Relaxed structures: P-3m1 CaMg2As2(10-11) on P-1 Mg2V2O7(010)

3 cells of CaMg2As2(10-11) on 2 of Mg2V2O7(010), with [01-1-1] along [100]; the film is strained by +1.8% and −4.8% in the plane and +1.1% along its normal. The learned potential PET-MAD placed the film on the substrate, for up to three pairs of terminations. DFT then relaxed up to 6 Å on each side of the interface, with the rest of the substrate held and the rest of the film rigid, and the same atoms of each slab alone.

The interface (36 As, 18 Ca, 68 Mg, 112 O and 32 V atoms), relaxed in r2SCAN+rVV10:
266
Lattice="9.846 0 0 2.2306 10.274 0 0 0 53.76" pbc="T T F"
O 3.651 6.496 6.711
O 8.574 6.496 6.711
O 5.75 4.541 7.009
O 10.673 4.541 7.009
O 2.112 9.638 7.163
O 7.035 9.638 7.163
O 3.275 1.698 7.413
O 8.198 1.698 7.413
V 4.575 5.521 7.704
V 9.498 5.521 7.704
Mg 3.523 8.284 7.747
Mg 8.446 8.284 7.747
Mg 2.213 3.339 7.75
Mg 7.136 3.339 7.75
V 3.832 0.293 8.146
V 8.755 0.293 8.146
O 5.244 6.905 8.624
O 10.168 6.905 8.624
O 3.541 4.525 8.665
O 8.464 4.525 8.665
O 4.722 9.642 8.695
O 9.645 9.642 8.695
O 2.676 8.094 9.533
O 7.599 8.094 9.533
O 4.856 0.701 9.606
O 9.779 0.701 9.606
O 1.529 2.942 9.554
O 6.452 2.942 9.554
V 6.225 7.221 10.057
V 11.148 7.221 10.057
V 0.684 1.934 10.6
V 5.608 1.934 10.6
Mg 2.929 4.213 10.624
Mg 7.851 4.213 10.624
Mg 3.815 9.348 10.629
Mg 8.738 9.348 10.629
O 1.729 5.773 10.669
O 6.652 5.773 10.669
O 5.252 8.04 11.192
O 10.175 8.04 11.192
O 4.227 2.744 11.318
O 9.15 2.744 11.318
O 1.766 0.925 11.464
O 6.689 0.925 11.464
O 4.107 5.251 11.936
O 9.03 5.251 11.936
O 1.684 3.433 12.154
O 6.607 3.433 12.154
O 2.953 8.487 12.327
O 7.876 8.487 12.327
Mg 3.009 1.974 12.835
Mg 7.932 1.974 12.835
V 5.175 4.233 12.803
V 10.098 4.233 12.803
Mg 4.419 7.114 12.842
Mg 9.342 7.114 12.842
O 4.213 0.418 12.959
O 9.136 0.418 12.959
V 2.02 9.242 13.541
V 6.943 9.242 13.541
O 5.868 5.619 13.689
O 10.791 5.619 13.689
O 4.388 3.264 13.934
O 9.312 3.264 13.934
O 5.588 8.324 14.052
O 10.511 8.324 14.052
O 3.351 6.908 14.603
O 8.274 6.908 14.603
O 2.32 1.694 14.72
O 7.243 1.694 14.72
O 3.071 9.613 14.966
O 7.994 9.613 14.966
V 1.996 5.99 15.114
V 6.919 5.99 15.114
O 2.495 4.54 15.696
O 7.418 4.54 15.696
Mg 3.7 2.984 15.819
Mg 8.623 2.984 15.819
Mg 4.521 8.118 15.812
Mg 9.444 8.118 15.812
V 1.534 0.725 15.852
V 6.457 0.725 15.852
O 5.986 6.745 16.328
O 10.909 6.745 16.328
O 5.025 1.525 16.5
O 9.948 1.525 16.5
O 4.846 9.968 16.708
O 9.769 9.968 16.708
O 4.878 4.024 17.109
O 9.801 4.024 17.109
O 2.468 2.193 17.317
O 7.391 2.193 17.317
O 3.737 7.248 17.489
O 8.66 7.248 17.489
Mg 3.793 0.734 17.998
Mg 8.716 0.734 17.998
V 1.036 2.994 17.965
V 5.959 2.994 17.965
Mg 5.203 5.875 18.005
Mg 10.126 5.875 18.005
O 2.305 9.453 18.121
O 7.228 9.453 18.121
V 2.804 8.002 18.703
V 7.727 8.002 18.703
O 1.73 4.379 18.851
O 6.652 4.379 18.851
O 5.173 2.025 19.097
O 10.096 2.025 19.097
O 6.372 7.085 19.214
O 11.296 7.085 19.214
O 4.136 5.668 19.765
O 9.059 5.668 19.765
O 3.104 0.454 19.883
O 8.027 0.454 19.883
O 3.855 8.374 20.128
O 8.778 8.374 20.128
V 2.781 4.751 20.276
V 7.704 4.751 20.276
O 3.28 3.3 20.858
O 8.203 3.3 20.858
Mg 4.484 1.745 20.982
Mg 9.407 1.745 20.982
Mg 5.305 6.878 20.975
Mg 10.228 6.878 20.975
V 4.549 9.759 21.014
V 9.472 9.759 21.014
O 1.848 5.506 21.49
O 6.771 5.506 21.49
O 0.906 0.308 21.653
O 5.817 0.274 21.705
O 5.595 8.719 21.897
O 10.513 8.711 21.887
O 0.811 2.768 22.368
O 5.713 2.753 22.438
O 3.288 0.93 22.507
O 8.162 0.918 22.474
O 9.362 5.896 22.55
O 4.501 5.979 22.659
Mg 5.853 4.611 23.148
Mg 10.817 4.608 23.1
O 3 8.171 23.068
Mg 11.755 9.801 23.102
V 6.714 1.601 23.23
V 1.891 1.728 23.21
O 7.878 8.092 23.176
Mg 6.744 9.709 23.243
V 8.378 6.639 23.709
V 3.467 6.775 23.756
O 2.114 5.833 24.22
O 5.837 0.615 24.334
O 1.107 0.696 24.303
O 2.669 2.937 24.297
O 7.098 5.67 24.322
O 7.57 2.696 24.369
O 9.897 4.232 24.956
O 11.113 9.587 24.992
O 4.931 4.345 25.129
O 9.476 6.998 25.069
O 4.306 7.249 25.246
O 6.158 9.257 25.346
V 8.671 3.236 25.633
V 3.577 3.465 25.711
V 10.187 8.452 25.847
Mg 10.924 5.69 25.896
Mg 0.441 0.286 26.116
Mg 6.341 5.364 26.123
Mg 5.218 0.257 26.21
V 5.161 8.301 26.35
O 9.361 1.988 26.576
O 4.215 2.083 26.553
O 7.789 4.137 26.749
O 2.585 4.511 26.678
O 9.001 9.307 26.733
O 11.211 7.609 26.825
O 3.988 9.359 27.062
O 6.051 7.032 27.156
Mg 4.253 2.013 28.577
Mg 2.067 5.108 28.593
Mg 9.127 8.687 28.624
Ca 8.889 2.934 28.855
As 9.45 6.072 29.064
As 6.82 9.711 29.127
As 1.947 2.641 29.379
Ca 6.469 6.489 29.416
Ca 3.914 9.781 29.436
As 6.135 3.433 29.736
As 10.934 10.197 29.745
As 3.651 6.725 29.873
Mg 6.435 0.932 30.507
Mg 11.195 7.645 30.51
Mg 3.861 4.227 30.688
Mg 9.08 5.689 31.689
Mg 6.532 9.244 31.759
Mg 1.681 2.32 31.878
As 6.794 6.691 32.534
As 9.267 3.235 32.619
As 4.226 10.066 32.595
Ca 8.946 0.135 32.807
Ca 6.425 3.583 32.843
Ca 3.879 7 32.854
As 6.071 0.476 33.115
As 10.824 7.301 33.118
As 3.539 3.88 33.228
Mg 3.765 1.358 33.877
Mg 1.227 4.782 33.877
Mg 8.534 8.207 33.877
Mg 8.972 2.91 35.186
Mg 6.433 6.335 35.186
Mg 3.895 9.759 35.186
As 9.222 0.386 35.941
As 6.683 3.811 35.941
As 4.145 7.235 35.941
Ca 6.341 0.717 36.206
Ca 3.803 4.142 36.206
Ca 11.111 7.567 36.206
As 3.462 1.047 36.476
As 10.769 4.472 36.476
As 8.231 7.896 36.476
Mg 1.176 1.947 37.233
Mg 8.484 5.372 37.233
Mg 5.945 8.796 37.233
Mg 8.921 0.075 38.542
Mg 6.383 3.499 38.542
Mg 3.844 6.924 38.542
As 6.633 0.976 39.298
As 4.094 4.4 39.298
As 11.402 7.825 39.298
Ca 3.752 1.307 39.562
Ca 1.214 4.732 39.562
Ca 8.522 8.156 39.562
As 0.873 1.637 39.833
As 8.18 5.061 39.833
As 5.642 8.486 39.833
Mg 8.433 2.537 40.59
Mg 5.895 5.961 40.59
Mg 3.356 9.386 40.59
Mg 6.332 0.664 41.899
Mg 3.794 4.089 41.899
Mg 11.101 7.513 41.899
As 4.031 1.563 42.599
As 1.493 4.987 42.599
As 8.8 8.412 42.599
Ca 1.159 1.893 42.908
Ca 8.466 5.317 42.908
Ca 5.928 8.742 42.908
As 8.121 2.198 43.201
As 5.583 5.623 43.201
As 3.044 9.047 43.201
Mg 5.812 3.08 43.959
Mg 3.274 6.505 43.959
Mg 10.581 9.93 43.959
Mg 3.684 1.19 45.178
Mg 1.146 4.615 45.178
Mg 8.453 8.04 45.178
As 1.43 2.123 46.016
As 8.737 5.547 46.016
As 6.199 8.972 46.016
Ca 8.442 2.489 46.204
Ca 5.903 5.914 46.204
Ca 3.365 9.338 46.204
As 5.559 2.746 46.584
As 3.021 6.17 46.584
As 10.328 9.595 46.584
Mg 5.78 0.207 47.066
Mg 3.242 3.631 47.066
Mg 10.55 7.056 47.066

The strained slab of P-3m1 CaMg2As2(10-11) alone (36 As, 18 Ca and 36 Mg atoms), relaxed in r2SCAN+rVV10:
90
Lattice="9.846 0 0 2.2306 10.274 0 0 0 32" pbc="T T F"
Mg 4.335 1.811 6.827
Mg 1.797 5.236 6.827
Mg 9.104 8.66 6.827
As 2.015 2.695 7.289
As 9.322 6.119 7.289
As 6.784 9.544 7.289
Ca 8.984 2.955 7.704
Ca 6.446 6.379 7.704
Ca 3.907 9.804 7.704
As 6.15 3.327 7.851
As 3.611 6.752 7.851
As 10.919 10.176 7.851
Mg 6.427 0.828 8.682
Mg 3.888 4.253 8.682
Mg 11.196 7.678 8.682
Mg 1.771 2.362 9.923
Mg 9.079 5.787 9.923
Mg 6.54 9.212 9.923
As 9.31 3.249 10.689
As 6.772 6.673 10.689
As 4.234 10.098 10.689
Ca 8.962 0.131 10.967
Ca 6.424 3.556 10.967
Ca 3.885 6.981 10.967
As 6.088 0.46 11.265
As 3.549 3.885 11.265
As 10.857 7.309 11.265
Mg 3.791 1.359 11.989
Mg 1.253 4.784 11.989
Mg 8.56 8.208 11.989
Mg 8.997 2.911 13.298
Mg 6.459 6.336 13.298
Mg 3.921 9.76 13.298
As 9.247 0.387 14.054
As 6.709 3.812 14.054
As 4.171 7.237 14.054
Ca 6.367 0.719 14.318
Ca 3.829 4.143 14.318
Ca 11.136 7.568 14.318
As 3.488 1.048 14.589
As 10.795 4.473 14.589
As 8.257 7.897 14.589
Mg 1.202 1.948 15.346
Mg 8.509 5.373 15.346
Mg 5.971 8.798 15.346
Mg 8.947 0.076 16.655
Mg 6.408 3.501 16.655
Mg 3.87 6.925 16.655
As 6.658 0.977 17.41
As 4.12 4.401 17.41
As 11.427 7.826 17.41
Ca 3.778 1.308 17.675
Ca 1.24 4.733 17.675
Ca 8.547 8.158 17.675
As 0.899 1.638 17.945
As 8.206 5.062 17.945
As 5.668 8.487 17.945
Mg 8.459 2.538 18.703
Mg 5.92 5.963 18.703
Mg 3.382 9.387 18.703
Mg 6.358 0.665 20.012
Mg 3.819 4.09 20.012
Mg 11.127 7.515 20.012
As 4.057 1.564 20.711
As 1.518 4.988 20.711
As 8.826 8.413 20.711
Ca 1.184 1.894 21.02
Ca 8.492 5.319 21.02
Ca 5.954 8.743 21.02
As 8.147 2.199 21.314
As 5.608 5.624 21.314
As 3.07 9.049 21.314
Mg 5.838 3.081 22.072
Mg 3.299 6.506 22.072
Mg 10.607 9.931 22.072
Mg 3.71 1.191 23.29
Mg 1.171 4.616 23.29
Mg 8.479 8.041 23.29
As 1.455 2.124 24.128
As 8.763 5.549 24.128
As 6.224 8.973 24.128
Ca 8.468 2.49 24.317
Ca 5.929 5.915 24.317
Ca 3.391 9.339 24.317
As 5.585 2.747 24.696
As 3.047 6.172 24.696
As 10.354 9.596 24.696
Mg 5.806 0.208 25.178
Mg 3.268 3.633 25.178
Mg 10.575 7.057 25.178
